Relaxed structures from a DFT study of SiF4 adsorbed on bare Mo(110)

They can include metastable forms and reference structures, such as a clean host or a free molecule. Learned potentials proposed many of the starting structures, and made any amorphous part.

A slab (F4Mo64Si), relaxed in r2SCAN+rVV10 with the first 32 atoms held:
69
Lattice="10.8912 0 0 -3.6304 10.2683 0 0 0 24" pbc="T T F"
Mo 0.908 1.284 5
Mo 3.63 1.284 5
Mo 6.353 1.284 5
Mo 9.076 1.284 5
Mo 0 3.851 5
Mo 2.723 3.851 5
Mo 5.446 3.851 5
Mo 8.168 3.851 5
Mo -0.908 6.418 5
Mo 1.815 6.418 5
Mo 4.538 6.418 5
Mo 7.261 6.418 5
Mo -1.815 8.985 5
Mo 0.908 8.985 5
Mo 3.63 8.985 5
Mo 6.353 8.985 5
Mo 0 0 7.223
Mo 2.723 0 7.223
Mo 5.446 0 7.223
Mo 8.168 0 7.223
Mo -0.908 2.567 7.223
Mo 1.815 2.567 7.223
Mo 4.538 2.567 7.223
Mo 7.261 2.567 7.223
Mo -1.815 5.134 7.223
Mo 0.908 5.134 7.223
Mo 3.63 5.134 7.223
Mo 6.353 5.134 7.223
Mo -2.723 7.701 7.223
Mo 0 7.701 7.223
Mo 2.723 7.701 7.223
Mo 5.446 7.701 7.223
Mo 0.903 1.287 9.441
Mo 6.378 1.283 9.44
Mo 9.087 1.289 9.434
Mo 3.635 1.279 9.459
Mo 2.722 3.849 9.453
Mo 5.441 3.844 9.454
Mo -0.001 3.854 9.453
Mo 8.173 3.856 9.457
Mo -0.903 6.416 9.455
Mo 1.817 6.413 9.451
Mo 4.542 6.411 9.451
Mo 7.264 6.417 9.453
Mo -1.813 8.984 9.455
Mo 0.912 8.98 9.481
Mo 3.626 8.993 9.474
Mo 6.353 8.99 9.453
Mo 2.67 0.032 11.581
Mo 10.844 0 11.571
Mo 4.555 2.546 11.595
Mo 1.804 2.598 11.568
Mo 7.26 2.559 11.572
Mo 9.975 2.554 11.582
Mo -1.809 5.117 11.584
Mo 0.911 5.132 11.585
Mo 6.349 5.121 11.597
Mo 3.628 5.155 11.591
Mo 2.787 7.639 11.61
Mo 5.528 7.636 11.579
Mo -2.72 7.693 11.576
Mo 0.011 7.686 11.622
Mo 4.557 10.263 11.625
Mo 5.384 0.026 11.688
F 3.181 9.326 13.078
Si 0.515 9.823 13.861
F 2.6 0.034 14.084
F 0.342 8.197 14.064
F 1.234 10.241 15.208

A slab (F4Mo64Si), relaxed in r2SCAN+rVV10 with the first 32 atoms held:
69
Lattice="10.8912 0 0 -3.6304 10.2683 0 0 0 24" pbc="T T F"
Mo 0.908 1.284 5
Mo 3.63 1.284 5
Mo 6.353 1.284 5
Mo 9.076 1.284 5
Mo 0 3.851 5
Mo 2.723 3.851 5
Mo 5.446 3.851 5
Mo 8.168 3.851 5
Mo -0.908 6.418 5
Mo 1.815 6.418 5
Mo 4.538 6.418 5
Mo 7.261 6.418 5
Mo -1.815 8.985 5
Mo 0.908 8.985 5
Mo 3.63 8.985 5
Mo 6.353 8.985 5
Mo 0 0 7.223
Mo 2.723 0 7.223
Mo 5.446 0 7.223
Mo 8.168 0 7.223
Mo -0.908 2.567 7.223
Mo 1.815 2.567 7.223
Mo 4.538 2.567 7.223
Mo 7.261 2.567 7.223
Mo -1.815 5.134 7.223
Mo 0.908 5.134 7.223
Mo 3.63 5.134 7.223
Mo 6.353 5.134 7.223
Mo -2.723 7.701 7.223
Mo 0 7.701 7.223
Mo 2.723 7.701 7.223
Mo 5.446 7.701 7.223
Mo 0.909 1.285 9.456
Mo 3.632 1.285 9.456
Mo 6.353 1.284 9.454
Mo 9.078 1.282 9.452
Mo 0 3.851 9.453
Mo 2.725 3.851 9.458
Mo 5.444 3.852 9.46
Mo 8.168 3.851 9.454
Mo -0.908 6.418 9.453
Mo 1.815 6.418 9.452
Mo 4.538 6.415 9.458
Mo 7.26 6.415 9.457
Mo -1.816 8.985 9.457
Mo 0.906 8.985 9.453
Mo 3.63 8.985 9.453
Mo 6.352 8.983 9.455
Mo -0.001 0.001 11.589
Mo 8.17 0 11.588
Mo -0.907 2.566 11.588
Mo 1.81 2.563 11.582
Mo 4.538 2.561 11.596
Mo 7.269 2.561 11.575
Mo -1.811 5.134 11.583
Mo 0.9 5.134 11.58
Mo 3.624 5.138 11.595
Mo 6.359 5.136 11.596
Mo -2.721 7.702 11.588
Mo 0 7.701 11.587
Mo 2.721 7.708 11.58
Mo 5.447 7.708 11.582
Mo -0.908 10.266 11.588
Mo 1.816 10.265 11.583
F 3.66 5.118 14.512
F 6.219 4.903 14.636
F 4.741 2.79 14.658
Si 4.855 4.288 15.097
F 4.783 4.355 16.652

A slab (F4Mo64Si), relaxed in r2SCAN+rVV10 with the first 32 atoms held:
69
Lattice="10.8912 0 0 -3.6304 10.2683 0 0 0 24" pbc="T T F"
Mo 0.908 1.284 5
Mo 3.63 1.284 5
Mo 6.353 1.284 5
Mo 9.076 1.284 5
Mo 0 3.851 5
Mo 2.723 3.851 5
Mo 5.446 3.851 5
Mo 8.168 3.851 5
Mo -0.908 6.418 5
Mo 1.815 6.418 5
Mo 4.538 6.418 5
Mo 7.261 6.418 5
Mo -1.815 8.985 5
Mo 0.908 8.985 5
Mo 3.63 8.985 5
Mo 6.353 8.985 5
Mo 0 0 7.223
Mo 2.723 0 7.223
Mo 5.446 0 7.223
Mo 8.168 0 7.223
Mo -0.908 2.567 7.223
Mo 1.815 2.567 7.223
Mo 4.538 2.567 7.223
Mo 7.261 2.567 7.223
Mo -1.815 5.134 7.223
Mo 0.908 5.134 7.223
Mo 3.63 5.134 7.223
Mo 6.353 5.134 7.223
Mo -2.723 7.701 7.223
Mo 0 7.701 7.223
Mo 2.723 7.701 7.223
Mo 5.446 7.701 7.223
Mo -0.897 6.424 9.434
Mo 1.811 6.422 9.441
Mo 7.285 6.417 9.44
Mo 0.911 1.284 9.453
Mo 3.635 1.282 9.454
Mo 6.355 1.279 9.451
Mo 9.08 1.276 9.451
Mo 2.726 3.85 9.455
Mo 5.449 3.846 9.481
Mo -0.001 3.856 9.454
Mo 8.164 3.859 9.474
Mo 4.542 6.413 9.459
Mo -1.811 8.991 9.458
Mo 0.906 8.988 9.453
Mo 3.63 8.984 9.452
Mo 6.349 8.978 9.454
Mo 8.166 0.02 11.591
Mo -0.825 2.501 11.579
Mo 4.548 2.549 11.622
Mo 7.327 2.505 11.609
Mo 1.819 2.559 11.575
Mo -1.796 5.13 11.625
Mo 0.861 5.133 11.571
Mo 3.579 5.168 11.583
Mo -0.008 7.688 11.582
Mo 2.712 7.732 11.569
Mo 5.463 7.681 11.595
Mo 8.167 7.691 11.572
Mo -0.901 10.25 11.584
Mo 1.82 10.265 11.585
Mo 7.257 10.256 11.597
Mo 6.291 5.158 11.689
F 7.72 4.198 13.078
Si 5.043 4.669 13.859
F 4.862 3.044 14.06
F 3.502 5.157 14.091
F 5.772 5.078 15.203

A slab (F4Mo64Si), relaxed in rev-vdW-DF2 with the first 32 atoms held:
69
Lattice="10.9054 0 0 -3.6351 10.2817 0 0 0 24.0312" pbc="T T F"
Mo 0.909 1.286 5.007
Mo 3.635 1.286 5.007
Mo 6.361 1.286 5.007
Mo 9.088 1.286 5.007
Mo 0 3.856 5.007
Mo 2.727 3.856 5.007
Mo 5.453 3.856 5.007
Mo 8.179 3.856 5.007
Mo -0.909 6.426 5.007
Mo 1.817 6.426 5.007
Mo 4.544 6.426 5.007
Mo 7.27 6.426 5.007
Mo -1.817 8.997 5.007
Mo 0.909 8.997 5.007
Mo 3.635 8.997 5.007
Mo 6.361 8.997 5.007
Mo 0 0 7.232
Mo 2.727 0 7.232
Mo 5.453 0 7.232
Mo 8.179 0 7.232
Mo -0.909 2.57 7.232
Mo 1.817 2.57 7.232
Mo 4.544 2.57 7.232
Mo 7.27 2.57 7.232
Mo -1.817 5.141 7.232
Mo 0.909 5.141 7.232
Mo 3.635 5.141 7.232
Mo 6.361 5.141 7.232
Mo -2.727 7.711 7.232
Mo 0 7.711 7.232
Mo 2.727 7.711 7.232
Mo 5.453 7.711 7.232
Mo 0.903 1.285 9.459
Mo 3.629 1.283 9.452
Mo 6.354 1.296 9.485
Mo 9.077 1.292 9.461
Mo 0.001 3.856 9.458
Mo 2.735 3.851 9.469
Mo 5.456 3.853 9.473
Mo 8.166 3.859 9.484
Mo -0.905 6.423 9.47
Mo 1.824 6.421 9.465
Mo 4.551 6.419 9.469
Mo 7.271 6.433 9.452
Mo -1.818 8.996 9.468
Mo 0.913 8.993 9.47
Mo 3.635 8.996 9.458
Mo 6.36 9.001 9.459
Mo 10.897 0.006 11.596
Mo 7.32 2.535 11.644
Mo -0.896 2.572 11.597
Mo 1.788 2.572 11.589
Mo 0.924 5.138 11.604
Mo 3.639 5.138 11.614
Mo -1.787 5.153 11.58
Mo -2.719 7.723 11.579
Mo 0 7.711 11.601
Mo 2.734 7.698 11.605
Mo 5.441 7.738 11.589
Mo 1.817 10.249 11.58
Mo -0.918 10.27 11.579
Mo 4.547 10.269 11.597
Mo 4.488 2.545 11.658
Mo 6.368 5.202 11.656
F 4.577 2.316 13.843
F 6.608 5.194 13.842
Si 5.573 3.769 13.866
F 6.929 2.812 14.07
F 4.938 4.218 15.265

A slab (F4Mo64Si), relaxed in vdW-DF2 with the first 32 atoms held:
69
Lattice="11.1831 0 0 -3.7277 10.5435 0 0 0 24.6432" pbc="T T F"
Mo 0.932 1.318 5.134
Mo 3.727 1.318 5.134
Mo 6.523 1.318 5.134
Mo 9.319 1.318 5.134
Mo 0 3.954 5.134
Mo 2.796 3.954 5.134
Mo 5.592 3.954 5.134
Mo 8.387 3.954 5.134
Mo -0.932 6.59 5.134
Mo 1.864 6.59 5.134
Mo 4.66 6.59 5.134
Mo 7.456 6.59 5.134
Mo -1.864 9.226 5.134
Mo 0.932 9.226 5.134
Mo 3.727 9.226 5.134
Mo 6.523 9.226 5.134
Mo 0 0 7.417
Mo 2.796 0 7.417
Mo 5.592 0 7.417
Mo 8.387 0 7.417
Mo -0.932 2.636 7.417
Mo 1.864 2.636 7.417
Mo 4.66 2.636 7.417
Mo 7.456 2.636 7.417
Mo -1.864 5.272 7.417
Mo 0.932 5.272 7.417
Mo 3.727 5.272 7.417
Mo 6.523 5.272 7.417
Mo -2.796 7.907 7.417
Mo 0 7.907 7.417
Mo 2.796 7.907 7.417
Mo 5.592 7.907 7.417
Mo 0.928 1.319 9.71
Mo 3.728 1.318 9.701
Mo 6.512 1.328 9.723
Mo 9.317 1.319 9.703
Mo 2.809 3.946 9.723
Mo 0 3.954 9.704
Mo 5.592 3.954 9.715
Mo 8.374 3.961 9.723
Mo -0.928 6.588 9.71
Mo 1.866 6.588 9.703
Mo 4.671 6.579 9.723
Mo 7.456 6.59 9.701
Mo -1.864 9.225 9.713
Mo 0.934 9.222 9.71
Mo 3.728 9.225 9.704
Mo 6.521 9.229 9.71
Mo 8.387 0.001 11.899
Mo 11.178 0.003 11.895
Mo -0.933 2.636 11.899
Mo 1.842 2.631 11.881
Mo 7.48 2.618 11.883
Mo -1.841 5.276 11.881
Mo 0.933 5.272 11.899
Mo 3.704 5.288 11.883
Mo -2.79 7.916 11.88
Mo 0.005 7.904 11.895
Mo 2.796 7.906 11.899
Mo 5.589 7.93 11.881
Mo -0.938 10.535 11.88
Mo 1.867 10.521 11.88
Mo 4.638 2.605 11.996
Mo 6.545 5.302 11.995
F 4.564 2.493 14.24
F 6.624 5.408 14.239
Si 5.594 3.95 14.355
F 6.689 3.177 15.27
F 4.5 4.724 15.271

A slab (F4Mo64Si), relaxed in rev-vdW-DF2 with the first 32 atoms held:
69
Lattice="10.9054 0 0 -3.6351 10.2817 0 0 0 24.0312" pbc="T T F"
Mo 0.909 1.286 5.007
Mo 3.635 1.286 5.007
Mo 6.361 1.286 5.007
Mo 9.088 1.286 5.007
Mo 0 3.856 5.007
Mo 2.727 3.856 5.007
Mo 5.453 3.856 5.007
Mo 8.179 3.856 5.007
Mo -0.909 6.426 5.007
Mo 1.817 6.426 5.007
Mo 4.544 6.426 5.007
Mo 7.27 6.426 5.007
Mo -1.817 8.997 5.007
Mo 0.909 8.997 5.007
Mo 3.635 8.997 5.007
Mo 6.361 8.997 5.007
Mo 0 0 7.232
Mo 2.727 0 7.232
Mo 5.453 0 7.232
Mo 8.179 0 7.232
Mo -0.909 2.57 7.232
Mo 1.817 2.57 7.232
Mo 4.544 2.57 7.232
Mo 7.27 2.57 7.232
Mo -1.817 5.141 7.232
Mo 0.909 5.141 7.232
Mo 3.635 5.141 7.232
Mo 6.361 5.141 7.232
Mo -2.727 7.711 7.232
Mo 0 7.711 7.232
Mo 2.727 7.711 7.232
Mo 5.453 7.711 7.232
Mo 2.713 3.837 9.445
Mo 4.557 6.443 9.445
Mo 0.907 1.281 9.467
Mo 3.625 1.286 9.454
Mo 6.356 1.295 9.482
Mo 9.091 1.283 9.456
Mo -0.004 3.856 9.464
Mo 5.45 3.857 9.482
Mo 8.167 3.857 9.482
Mo -0.907 6.421 9.47
Mo 1.824 6.422 9.477
Mo 7.266 6.434 9.454
Mo -1.817 8.997 9.464
Mo 0.914 8.997 9.469
Mo 3.632 9 9.464
Mo 6.365 8.999 9.467
Mo 2.727 0.002 11.606
Mo 5.439 0.003 11.581
Mo 8.168 0.023 11.598
Mo 10.898 0.005 11.592
Mo 7.345 2.518 11.63
Mo 1.857 2.562 11.579
Mo 4.5 2.598 11.647
Mo 9.971 2.572 11.598
Mo 3.591 5.172 11.605
Mo 6.322 5.172 11.647
Mo 9.081 5.152 11.581
Mo -0.036 7.736 11.576
Mo 5.474 7.677 11.579
Mo 8.178 7.709 11.606
Mo 0.881 5.137 11.654
Mo 2.721 7.739 11.654
F 6.094 3.402 13.112
Si 2.709 5.796 13.854
F 1.103 5.376 14.077
F 2.569 7.449 14.077
F 3.364 5.332 15.24

A slab (F4Mo64Si), relaxed in vdW-DF2 with the first 32 atoms held:
69
Lattice="11.1831 0 0 -3.7277 10.5435 0 0 0 24.6432" pbc="T T F"
Mo 0.932 1.318 5.134
Mo 3.727 1.318 5.134
Mo 6.523 1.318 5.134
Mo 9.319 1.318 5.134
Mo 0 3.954 5.134
Mo 2.796 3.954 5.134
Mo 5.592 3.954 5.134
Mo 8.387 3.954 5.134
Mo -0.932 6.59 5.134
Mo 1.864 6.59 5.134
Mo 4.66 6.59 5.134
Mo 7.456 6.59 5.134
Mo -1.864 9.226 5.134
Mo 0.932 9.226 5.134
Mo 3.727 9.226 5.134
Mo 6.523 9.226 5.134
Mo 0 0 7.417
Mo 2.796 0 7.417
Mo 5.592 0 7.417
Mo 8.387 0 7.417
Mo -0.932 2.636 7.417
Mo 1.864 2.636 7.417
Mo 4.66 2.636 7.417
Mo 7.456 2.636 7.417
Mo -1.864 5.272 7.417
Mo 0.932 5.272 7.417
Mo 3.727 5.272 7.417
Mo 6.523 5.272 7.417
Mo -2.796 7.907 7.417
Mo 0 7.907 7.417
Mo 2.796 7.907 7.417
Mo 5.592 7.907 7.417
Mo 0.93 1.314 9.71
Mo 3.718 1.321 9.699
Mo 6.519 1.329 9.729
Mo 9.325 1.314 9.695
Mo 2.783 3.938 9.69
Mo -0.003 3.954 9.711
Mo 5.584 3.958 9.732
Mo 8.374 3.955 9.729
Mo -0.931 6.585 9.713
Mo 1.874 6.583 9.725
Mo 4.67 6.606 9.69
Mo 7.45 6.597 9.699
Mo -1.863 9.226 9.708
Mo 0.936 9.227 9.712
Mo 3.725 9.229 9.711
Mo 6.527 9.228 9.71
Mo 8.377 0.029 11.898
Mo 11.169 0.01 11.887
Mo 1.911 2.619 11.875
Mo 7.56 2.562 11.933
Mo 10.22 2.635 11.898
Mo 4.588 2.666 11.945
Mo -1.867 5.288 11.876
Mo 0.898 5.263 11.94
Mo 3.68 5.305 11.932
Mo 6.471 5.329 11.945
Mo -2.792 7.906 11.904
Mo -0.043 7.938 11.873
Mo 2.792 7.943 11.94
Mo 5.624 7.869 11.875
Mo -0.93 10.54 11.904
Mo 1.847 10.541 11.876
F 6.263 3.48 13.418
Si 2.811 5.92 14.255
F 1.197 5.491 14.475
F 2.677 7.585 14.475
F 3.488 5.441 15.644
